Relaxed structures from a DFT study of gaseous GaMe3(NMe3); name: trimethyl(trimethylamine)gallium

They can include metastable forms and fragments. An ion may have rearranged or come apart. Learned potentials proposed many of the starting structures.

The neutral form of GaMe3(NMe3) (6 C, 1 Ga, 18 H and 1 N atoms, singlet), relaxed in ωB97X-D3(BJ):
26
pbc="F F F"
Ga -0.964 -0.553 0.21
C -0.545 -2.348 -0.552
H -1.473 -2.943 -0.597
H -0.153 -2.307 -1.582
H 0.171 -2.922 0.061
C -2.27 0.563 -0.806
H -2.197 1.64 -0.579
H -3.293 0.256 -0.53
H -2.185 0.44 -1.898
C -1.046 -0.427 2.2
H -1.295 0.585 2.559
H -1.839 -1.1 2.568
H -0.114 -0.744 2.698
C 2.013 -0.319 0.264
N 0.888 0.509 -0.194
C 0.985 0.748 -1.64
C 0.865 1.785 0.534
H 2.02 -1.264 -0.294
H 1.889 -0.544 1.332
H 2.975 0.203 0.111
H 1.935 1.255 -1.894
H 0.934 -0.211 -2.173
H 0.143 1.373 -1.964
H 0.799 1.59 1.612
H 1.775 2.376 0.325
H -0.019 2.363 0.23

The cation of GaMe3(NMe3) (6 C, 1 Ga, 18 H and 1 N atoms, charge +1, doublet), relaxed in ωB97X-D3(BJ):
26
pbc="F F F"
Ga -0.642 -0.712 0.381
C -0.64 -2.3 -0.749
H -1.602 -2.825 -0.653
H -0.475 -2.076 -1.812
H 0.149 -2.992 -0.415
C -2.441 0.439 -0.762
H -2.238 1.458 -0.417
H -3.236 -0.118 -0.256
H -2.213 0.175 -1.799
C -1.167 -0.249 2.198
H -1.455 0.808 2.297
H -2.02 -0.87 2.51
H -0.337 -0.444 2.897
C 2.148 -0.308 0.291
N 0.963 0.474 -0.149
C 1.029 0.699 -1.612
C 0.933 1.774 0.562
H 2.184 -1.261 -0.255
H 2.081 -0.506 1.37
H 3.073 0.255 0.09
H 1.945 1.254 -1.87
H 1.033 -0.265 -2.136
H 0.158 1.285 -1.935
H 0.913 1.603 1.646
H 1.824 2.368 0.305
H 0.034 2.335 0.271
